Relaxed structures from a DFT study of the ligand transfer F* + HCl → Cl* + HF, which hands Cl to a top Zr atom (originally bonded to 6 F) on β-ZrF4(-111)

They can include metastable forms and reference structures, such as a clean host or a free molecule. Learned potentials proposed many of the starting structures, and made any amorphous part.

A slab (108 F and 27 Zr atoms), relaxed in r2SCAN+rVV10 with the first 40 atoms held:
135
Lattice="12.5928 0 0 -5.6259 14.2797 0 0 0 25" pbc="T T F"
F 6.562 5.092 6
F 6.148 13.282 6.018
F -0.37 8.184 6.238
F 1.135 10.67 6.421
F 6.27 8.835 6.526
F -0.159 4.394 6.559
F 0.443 13.901 6.705
F 3.51 0.959 6.776
F 0.489 1.557 6.794
F 4.364 11.042 6.801
F -3.847 11.376 6.829
F 8.179 2.036 6.931
F 2.119 6.652 6.933
F -2.265 6.295 7.135
F 5.268 2.695 7.272
Zr 12.093 0.12 7.498
Zr 0.02 9.569 7.461
F -1.667 10.677 7.642
F 10.385 1.208 7.726
Zr 5.885 4.556 7.659
F 4.163 5.598 7.713
Zr 5.387 9.849 7.846
Zr 4.942 0.502 7.925
Zr -1.109 5.087 8.024
F 9.955 3.728 8.215
F 3.912 8.376 8.154
F -2.123 13.208 8.306
F -4.617 13.315 8.34
F 6.993 10.913 8.529
F 7.528 3.866 8.616
F 1.436 8.527 8.563
Zr -3.421 11.593 8.655
F 5.202 13.104 8.728
Zr 8.681 2.07 8.759
F 0.542 6.084 8.799
Zr 2.582 6.747 8.757
F -1.248 8.412 8.835
F 6.688 1.378 8.873
F 6.454 6.139 8.859
F 0.396 10.797 9.154
F 6.278 8.592 9.333
F -0.282 3.621 9.374
F -3.405 9.604 9.399
F 8.811 0.096 9.461
F -0.173 0.949 9.477
F 4.4 10.833 9.534
F 0.054 13.414 9.463
F 4.045 1.561 9.574
F 5.014 3.986 9.57
F 2.644 4.789 9.677
F -1.962 6.072 9.757
F 4.332 6.815 10.072
F 8.294 7.266 10.135
F 10.354 2.158 10.176
F -1.764 11.546 10.172
F 2.149 12.142 10.179
F 1.729 2.493 10.367
Zr -2.416 7.991 10.416
Zr 4.075 12.693 10.382
F -4.273 12.042 10.612
Zr 6.247 7.14 10.719
F 7.937 2.639 10.807
Zr 3.615 3.169 10.766
F 1.872 7.262 10.808
Zr 0.133 11.921 10.833
Zr -0.318 2.31 10.958
F -0.482 7.876 11.144
F 5.957 12.771 11.115
F 6.801 5.166 11.226
F 0.792 9.946 11.436
F 5.645 8.986 11.598
F 5.588 2.811 11.655
F -0.85 4.26 11.723
F -2.52 9.366 11.829
F -0.488 13.799 11.844
F 0.298 0.483 11.874
F 3.739 14.077 11.893
F 4.014 11.328 11.99
F 9.23 4.308 12.129
F 3.509 4.622 12.144
F -2.542 6.711 12.133
F 3.451 1.717 12.199
F 3.121 8.945 12.189
F -3.102 13.621 12.312
F 5.049 6.666 12.42
F 7.464 7.398 12.406
F 10.875 1.942 12.518
Zr 7.285 3.626 12.488
Zr 1.076 8.191 12.489
F -1.005 11.436 12.528
F 1.444 12.139 12.488
Zr 7.557 12.768 12.515
F 0.911 2.787 12.64
F 6.296 11.142 13.109
F -3.756 11.182 13.084
F -0.122 6.521 13.193
Zr -1.76 5.156 13.327
Zr 4.732 9.733 13.264
F 8.162 2.01 13.41
F 2.333 6.722 13.388
Zr 4.106 0.044 13.524
F -0.713 8.902 13.554
F 5.581 13.562 13.583
F 5.545 4.235 13.658
F 7.787 5.186 13.84
Zr 9.91 0.723 13.874
F 1.597 9.681 13.934
Zr 4.067 5.738 14.039
Zr -2.102 10.398 14.003
F 9.122 8.755 14.102
F 5.1 1.519 14.227
F 6.465 8.899 14.224
F -4.713 13.262 14.316
F 2.897 13.495 14.272
F 10.109 3.702 14.384
F 2.739 4.017 14.407
F -0.093 4.356 14.438
F 4.105 8.183 14.351
F 0.265 13.394 14.357
F 2.486 1.142 14.52
Zr 7.79 7.24 14.505
F 3.648 10.97 14.488
F -2.128 12.647 14.481
F 9.801 6.374 14.638
Zr 1.598 11.785 14.552
F -0.493 1.562 14.668
Zr 1.145 2.696 14.738
F 5.901 6.441 14.842
F -0.236 10.979 14.949
F 9.685 1.112 15.69
F 3.581 5.936 15.84
F -2.585 10.374 15.818
F 7.902 7.469 16.359
F 1.906 11.968 16.392
F 1.22 2.902 16.603

A slab (1 Cl, 108 F, 1 H and 27 Zr atoms), relaxed in r2SCAN+rVV10 with the first 40 atoms held:
137
Lattice="12.5928 0 0 -5.6259 14.2797 0 0 0 25" pbc="T T F"
F 6.562 5.092 6
F 6.148 13.282 6.018
F -0.37 8.184 6.238
F 1.135 10.67 6.421
F 6.27 8.835 6.526
F -0.159 4.394 6.559
F 0.443 13.901 6.705
F 3.51 0.959 6.776
F 0.489 1.557 6.794
F 4.364 11.042 6.801
F -3.847 11.376 6.829
F 8.179 2.036 6.931
F 2.119 6.652 6.933
F -2.265 6.295 7.135
F 5.268 2.695 7.272
Zr 12.093 0.12 7.498
Zr 0.02 9.569 7.461
F -1.667 10.677 7.642
F 10.385 1.208 7.726
Zr 5.885 4.556 7.659
F 4.163 5.598 7.713
Zr 5.387 9.849 7.846
Zr 4.942 0.502 7.925
Zr -1.109 5.087 8.024
F 9.955 3.728 8.215
F 3.912 8.376 8.154
F -2.123 13.208 8.306
F -4.617 13.315 8.34
F 6.993 10.913 8.529
F 7.528 3.866 8.616
F 1.436 8.527 8.563
Zr -3.421 11.593 8.655
F 5.202 13.104 8.728
Zr 8.681 2.07 8.759
F 0.542 6.084 8.799
Zr 2.582 6.747 8.757
F -1.248 8.412 8.835
F 6.688 1.378 8.873
F 6.454 6.139 8.859
F 0.396 10.797 9.154
F 6.279 8.594 9.333
F -0.281 3.618 9.372
F -3.405 9.604 9.4
F 8.81 0.096 9.461
F -0.175 0.945 9.477
F 4.403 10.832 9.536
F 0.054 13.414 9.463
F 4.044 1.555 9.575
F 5.014 3.982 9.567
F 2.644 4.788 9.68
F -1.959 6.076 9.758
F 4.334 6.814 10.076
F 8.293 7.267 10.139
F 10.353 2.156 10.177
F -1.765 11.544 10.171
F 2.15 12.138 10.172
F 1.728 2.488 10.361
Zr -2.413 7.996 10.418
Zr 4.073 12.693 10.381
F -4.276 12.041 10.614
Zr 6.25 7.143 10.719
F 7.939 2.641 10.807
Zr 3.614 3.163 10.76
F 1.863 7.269 10.804
Zr 0.135 11.918 10.833
Zr -0.318 2.307 10.958
F -0.482 7.909 11.142
F 5.954 12.771 11.119
F 6.791 5.165 11.227
F 0.806 9.951 11.433
F 5.651 8.982 11.605
F 5.589 2.807 11.653
F -0.866 4.246 11.718
F -2.535 9.367 11.837
F -0.502 13.799 11.843
F 0.301 0.483 11.875
F 3.736 14.075 11.892
F 4.006 11.326 11.989
F 9.221 4.321 12.135
F 3.524 4.619 12.14
F -2.538 6.715 12.132
F 3.448 1.719 12.199
F 3.131 8.931 12.183
F -3.106 13.621 12.314
F 5.049 6.665 12.428
F 7.462 7.386 12.411
F 10.879 1.934 12.519
Zr 7.285 3.625 12.486
Zr 1.077 8.192 12.5
F -1.002 11.429 12.527
F 1.441 12.17 12.482
Zr 7.555 12.766 12.518
F 0.919 2.796 12.636
F -0.109 6.495 13.121
F 6.293 11.14 13.111
F -3.76 11.18 13.091
Zr -1.752 5.163 13.325
F 2.359 6.694 13.34
Zr 4.722 9.736 13.267
F 8.161 2.012 13.411
Zr 4.102 0.044 13.525
F -0.713 8.898 13.546
F 5.58 13.565 13.585
F 5.54 4.227 13.659
Zr 9.905 0.723 13.873
F 7.771 5.183 13.851
F 1.608 9.745 13.879
Zr 4.072 5.729 14.019
Zr -2.102 10.394 14.002
F 9.111 8.75 14.113
F 5.095 1.521 14.225
F 6.455 8.887 14.227
F -4.715 13.263 14.318
F 2.891 13.506 14.272
F 10.125 3.698 14.374
F 2.765 4.019 14.409
F -0.079 4.366 14.43
F 4.085 8.193 14.358
F 0.257 13.4 14.36
F 2.485 1.146 14.522
Zr 7.781 7.235 14.509
F 3.663 10.984 14.494
Zr 1.595 11.793 14.548
F -2.131 12.643 14.479
F 9.793 6.37 14.631
F -0.478 1.568 14.676
Zr 1.148 2.704 14.733
F 5.875 6.43 14.859
F -0.238 10.978 14.946
F 9.695 1.116 15.69
F 3.499 5.995 15.82
F -2.578 10.364 15.819
Cl 0.788 7.559 16.059
H 1.906 6.921 16.196
F 7.885 7.446 16.366
F 1.907 11.968 16.388
F 1.244 2.941 16.595

A slab (1 Cl, 108 F, 1 H and 27 Zr atoms), relaxed in r2SCAN+rVV10 with the first 40 atoms held:
137
Lattice="12.5928 0 0 -5.6259 14.2797 0 0 0 25" pbc="T T F"
F 6.562 5.092 6
F 6.148 13.282 6.018
F -0.37 8.184 6.238
F 1.135 10.67 6.421
F 6.27 8.835 6.526
F -0.159 4.394 6.559
F 0.443 13.901 6.705
F 3.51 0.959 6.776
F 0.489 1.557 6.794
F 4.364 11.042 6.801
F -3.847 11.376 6.829
F 8.179 2.036 6.931
F 2.119 6.652 6.933
F -2.265 6.295 7.135
F 5.268 2.695 7.272
Zr 12.093 0.12 7.498
Zr 0.02 9.569 7.461
F -1.667 10.677 7.642
F 10.385 1.208 7.726
Zr 5.885 4.556 7.659
F 4.163 5.598 7.713
Zr 5.387 9.849 7.846
Zr 4.942 0.502 7.925
Zr -1.109 5.087 8.024
F 9.955 3.728 8.215
F 3.912 8.376 8.154
F -2.123 13.208 8.306
F -4.617 13.315 8.34
F 6.993 10.913 8.529
F 7.528 3.866 8.616
F 1.436 8.527 8.563
Zr -3.421 11.593 8.655
F 5.202 13.104 8.728
Zr 8.681 2.07 8.759
F 0.542 6.084 8.799
Zr 2.582 6.747 8.757
F -1.248 8.412 8.835
F 6.688 1.378 8.873
F 6.454 6.139 8.859
F 0.396 10.797 9.154
F 6.27 8.592 9.337
F -0.284 3.621 9.378
F -3.407 9.609 9.402
F 8.807 0.093 9.462
F -0.161 0.957 9.483
F 4.022 1.572 9.549
F 4.399 10.834 9.533
F 0.055 13.409 9.455
F 5.019 3.991 9.566
F 2.645 4.786 9.664
F -1.966 6.075 9.755
F 4.328 6.813 10.075
F 8.288 7.273 10.139
F 10.357 2.156 10.162
F -1.77 11.547 10.169
F 2.147 12.139 10.176
F 1.717 2.518 10.416
Zr -2.417 7.991 10.418
Zr 4.07 12.694 10.382
F -4.282 12.044 10.63
Zr 6.241 7.139 10.725
F 7.94 2.635 10.804
Zr 3.621 3.172 10.756
F 1.867 7.258 10.811
Zr 0.131 11.917 10.831
Zr -0.324 2.317 10.975
F -0.484 7.884 11.144
F 5.961 12.75 11.113
F 6.792 5.166 11.228
F 0.785 9.948 11.441
F 5.593 2.815 11.641
F 5.644 8.986 11.604
F -0.848 4.264 11.715
F -2.527 9.369 11.834
F -0.493 13.795 11.824
F 0.275 0.467 11.884
F 3.756 14.073 11.895
F 4.008 11.328 11.989
F 9.224 4.316 12.114
F 3.51 4.628 12.127
F -2.539 6.716 12.13
F 3.477 1.697 12.157
F 3.118 8.94 12.188
F -3.129 13.624 12.331
F 5.036 6.667 12.431
F 7.461 7.398 12.409
F 10.837 1.955 12.493
Zr 7.288 3.622 12.484
Zr 1.073 8.186 12.492
F -1.018 11.444 12.527
F 1.437 12.142 12.482
Zr 7.546 12.762 12.505
F 0.876 2.743 12.711
F -3.76 11.192 13.09
F 6.296 11.151 13.118
F -0.122 6.53 13.191
Zr -1.768 5.149 13.327
Zr 4.722 9.73 13.269
F 8.155 2.003 13.405
F 2.339 6.721 13.394
Zr 4.121 0.062 13.506
F -0.718 8.906 13.56
F 5.593 13.575 13.593
F 5.541 4.216 13.655
F 7.774 5.185 13.833
Zr 9.914 0.743 13.884
F 1.594 9.691 13.931
Zr 4.05 5.693 14.033
Zr -2.103 10.398 13.999
F 9.116 8.759 14.117
F 5.135 1.527 14.201
F 6.462 8.9 14.223
F 0.274 13.402 14.345
F 2.904 13.494 14.263
F 2.516 1.181 14.441
F 10.06 3.705 14.376
F 2.726 3.968 14.367
F -0.136 4.34 14.386
F 4.088 8.221 14.379
F -4.724 13.222 14.366
Zr 7.776 7.237 14.506
F 3.649 10.983 14.489
Zr 1.601 11.793 14.548
F -2.128 12.685 14.485
F -0.61 1.613 14.646
F 9.787 6.374 14.631
Zr 1.105 2.673 14.821
F 5.882 6.437 14.832
F -0.244 10.991 14.94
F 9.637 1.103 15.702
F 3.572 5.891 15.834
F -2.611 10.421 15.809
H -4.635 13.932 15.918
F 7.885 7.459 16.362
F 1.895 11.972 16.392
F 1.147 3.475 16.521
Cl 1.06 0.553 16.865

A slab (1 Cl, 108 F, 1 H and 27 Zr atoms), relaxed in r2SCAN+rVV10 with the first 40 atoms held:
137
Lattice="12.5928 0 0 -5.6259 14.2797 0 0 0 25" pbc="T T F"
F 6.562 5.092 6
F 6.148 13.282 6.018
F -0.37 8.184 6.238
F 1.135 10.67 6.421
F 6.27 8.835 6.526
F -0.159 4.394 6.559
F 0.443 13.901 6.705
F 3.51 0.959 6.776
F 0.489 1.557 6.794
F 4.364 11.042 6.801
F -3.847 11.376 6.829
F 8.179 2.036 6.931
F 2.119 6.652 6.933
F -2.265 6.295 7.135
F 5.268 2.695 7.272
Zr 12.093 0.12 7.498
Zr 0.02 9.569 7.461
F -1.667 10.677 7.642
F 10.385 1.208 7.726
Zr 5.885 4.556 7.659
F 4.163 5.598 7.713
Zr 5.387 9.849 7.846
Zr 4.942 0.502 7.925
Zr -1.109 5.087 8.024
F 9.955 3.728 8.215
F 3.912 8.376 8.154
F -2.123 13.208 8.306
F -4.617 13.315 8.34
F 6.993 10.913 8.529
F 7.528 3.866 8.616
F 1.436 8.527 8.563
Zr -3.421 11.593 8.655
F 5.202 13.104 8.728
Zr 8.681 2.07 8.759
F 0.542 6.084 8.799
Zr 2.582 6.747 8.757
F -1.248 8.412 8.835
F 6.688 1.378 8.873
F 6.454 6.139 8.859
F 0.396 10.797 9.154
F 6.274 8.593 9.334
F -0.277 3.62 9.372
F -3.404 9.604 9.401
F 8.813 0.097 9.468
F -0.171 0.942 9.476
F 4.399 10.836 9.533
F 0.053 13.415 9.465
F 4.044 1.561 9.571
F 5.014 3.985 9.568
F 2.643 4.789 9.675
F -1.962 6.074 9.758
F 4.331 6.815 10.072
F 8.291 7.269 10.143
F 10.357 2.162 10.167
F -1.764 11.546 10.173
F 2.148 12.143 10.179
F 1.731 2.492 10.365
Zr -2.415 7.992 10.417
Zr 4.074 12.694 10.384
F -4.279 12.034 10.611
Zr 6.244 7.141 10.723
F 7.937 2.639 10.804
Zr 3.616 3.168 10.765
F 1.872 7.261 10.809
Zr 0.134 11.921 10.835
Zr -0.312 2.305 10.954
F -0.479 7.888 11.141
F 5.953 12.782 11.124
F 6.777 5.164 11.224
F 0.804 9.95 11.437
F 5.656 8.99 11.605
F 5.585 2.807 11.653
F -0.867 4.246 11.719
F -2.522 9.366 11.833
F -0.49 13.794 11.849
F 0.317 0.476 11.87
F 3.726 14.071 11.906
F 4.014 11.325 11.986
F 9.207 4.341 12.106
F 3.505 4.623 12.14
F -2.532 6.716 12.137
F 3.452 1.711 12.192
F 3.127 8.942 12.19
F -3.097 13.606 12.307
F 5.037 6.675 12.423
F 7.461 7.375 12.415
F 10.881 1.899 12.492
Zr 7.281 3.628 12.483
Zr 1.078 8.192 12.488
F -0.999 11.425 12.529
F 1.448 12.147 12.492
Zr 7.561 12.765 12.514
F 0.901 2.782 12.642
F -3.76 11.173 13.09
F 6.291 11.151 13.118
F -0.121 6.507 13.173
Zr -1.763 5.151 13.322
Zr 4.733 9.733 13.269
F 8.144 1.998 13.395
F 2.33 6.728 13.394
Zr 4.099 0.045 13.525
F -0.709 8.893 13.556
F 5.571 13.579 13.601
F 5.533 4.235 13.652
Zr 9.899 0.736 13.869
F 7.78 5.165 13.858
F 1.598 9.686 13.932
Zr 4.061 5.736 14.039
Zr -2.102 10.389 14.001
F 9.13 8.735 14.108
F 5.087 1.52 14.234
F 6.471 8.896 14.222
F 10.11 3.621 14.289
F -4.716 13.263 14.315
F 2.898 13.514 14.294
F 2.719 4.026 14.399
F -0.106 4.358 14.446
F 4.103 8.192 14.362
F 0.264 13.396 14.359
F 2.467 1.144 14.495
Zr 7.788 7.228 14.515
F 3.647 10.979 14.483
F -2.13 12.642 14.477
F 9.794 6.34 14.641
Zr 1.594 11.787 14.554
F -0.518 1.577 14.688
Zr 1.132 2.702 14.75
F 5.896 6.44 14.842
F -0.237 10.976 14.949
F 9.655 1.179 15.694
F 3.58 5.932 15.841
F -2.588 10.371 15.815
F 7.903 7.459 16.366
F 1.907 11.968 16.393
F 1.313 2.84 16.61
H 10.195 2.82 16.782
Cl 10.657 3.845 17.406

A slab (1 Cl, 107 F and 27 Zr atoms), relaxed in r2SCAN+rVV10 with the first 40 atoms held:
135
Lattice="12.5928 0 0 -5.6259 14.2797 0 0 0 25" pbc="T T F"
F 6.562 5.092 6
F 6.148 13.282 6.018
F -0.37 8.184 6.238
F 1.135 10.67 6.421
F 6.27 8.835 6.526
F -0.159 4.394 6.559
F 0.443 13.901 6.705
F 3.51 0.959 6.776
F 0.489 1.557 6.794
F 4.364 11.042 6.801
F -3.847 11.376 6.829
F 8.179 2.036 6.931
F 2.119 6.652 6.933
F -2.265 6.295 7.135
F 5.268 2.695 7.272
Zr 12.093 0.12 7.498
Zr 0.02 9.569 7.461
F -1.667 10.677 7.642
F 10.385 1.208 7.726
Zr 5.885 4.556 7.659
F 4.163 5.598 7.713
Zr 5.387 9.849 7.846
Zr 4.942 0.502 7.925
Zr -1.109 5.087 8.024
F 9.955 3.728 8.215
F 3.912 8.376 8.154
F -2.123 13.208 8.306
F -4.617 13.315 8.34
F 6.993 10.913 8.529
F 7.528 3.866 8.616
F 1.436 8.527 8.563
Zr -3.421 11.593 8.655
F 5.202 13.104 8.728
Zr 8.681 2.07 8.759
F 0.542 6.084 8.799
Zr 2.582 6.747 8.757
F -1.248 8.412 8.835
F 6.688 1.378 8.873
F 6.454 6.139 8.859
F 0.396 10.797 9.154
F 6.278 8.593 9.332
F -0.285 3.622 9.379
F -3.406 9.603 9.398
F 8.81 0.095 9.461
F -0.171 0.953 9.476
F 4.397 10.833 9.533
F 0.052 13.415 9.464
F 4.04 1.563 9.569
F 5.016 3.987 9.569
F 2.644 4.789 9.673
F -1.963 6.071 9.757
F 4.332 6.816 10.072
F 8.293 7.266 10.134
F 10.353 2.155 10.179
F -1.765 11.545 10.172
F 2.146 12.142 10.179
F 1.725 2.5 10.376
Zr -2.417 7.991 10.415
Zr 4.073 12.692 10.38
F -4.276 12.041 10.611
Zr 6.247 7.141 10.719
F 7.937 2.64 10.807
Zr 3.616 3.17 10.764
F 1.871 7.261 10.808
Zr 0.132 11.92 10.834
Zr -0.319 2.309 10.964
F -0.483 7.874 11.144
F 5.953 12.772 11.115
F 6.802 5.167 11.225
F 0.79 9.946 11.436
F 5.643 8.987 11.597
F 5.589 2.812 11.654
F -0.846 4.257 11.728
F -2.52 9.366 11.827
F -0.49 13.797 11.846
F 0.295 0.481 11.872
F 3.73 14.073 11.894
F 4.012 11.327 11.988
F 9.232 4.306 12.131
F 3.516 4.629 12.135
F -2.544 6.71 12.132
F 3.456 1.715 12.193
F 3.118 8.946 12.19
F -3.105 13.621 12.309
F 5.051 6.669 12.421
F 7.464 7.401 12.406
F 10.871 1.94 12.523
Zr 7.284 3.627 12.487
Zr 1.073 8.19 12.488
F -1.005 11.433 12.529
F 1.443 12.136 12.49
Zr 7.555 12.768 12.514
F 0.913 2.779 12.655
F 6.293 11.143 13.11
F -3.759 11.18 13.081
F -0.124 6.522 13.195
Zr -1.761 5.158 13.329
Zr 4.73 9.732 13.264
F 8.159 2.011 13.412
F 2.33 6.721 13.387
Zr 4.101 0.045 13.523
F -0.716 8.902 13.553
F 5.579 13.565 13.582
F 5.544 4.236 13.656
F 7.786 5.188 13.837
Zr 9.899 0.718 13.87
F 1.592 9.68 13.936
Zr 4.066 5.739 14.037
Zr -2.106 10.397 14.002
F 9.118 8.756 14.1
F 5.1 1.516 14.226
F 6.463 8.9 14.224
F 4.103 8.18 14.35
F -4.715 13.258 14.316
F 2.89 13.494 14.275
F 10.11 3.708 14.389
F 2.736 4.02 14.387
F -0.089 4.356 14.433
F 0.261 13.391 14.358
F 2.48 1.149 14.505
Zr 7.788 7.241 14.505
F 3.645 10.969 14.485
F -2.132 12.646 14.478
F 9.799 6.377 14.638
Zr 1.591 11.781 14.553
F -0.477 1.567 14.666
Zr 1.146 2.703 14.749
F 5.9 6.44 14.844
F -0.241 10.976 14.953
F 9.696 1.111 15.688
F 3.577 5.928 15.838
F -2.591 10.375 15.816
F 7.901 7.472 16.359
F 1.907 11.959 16.393
Cl 1.263 2.938 17.063
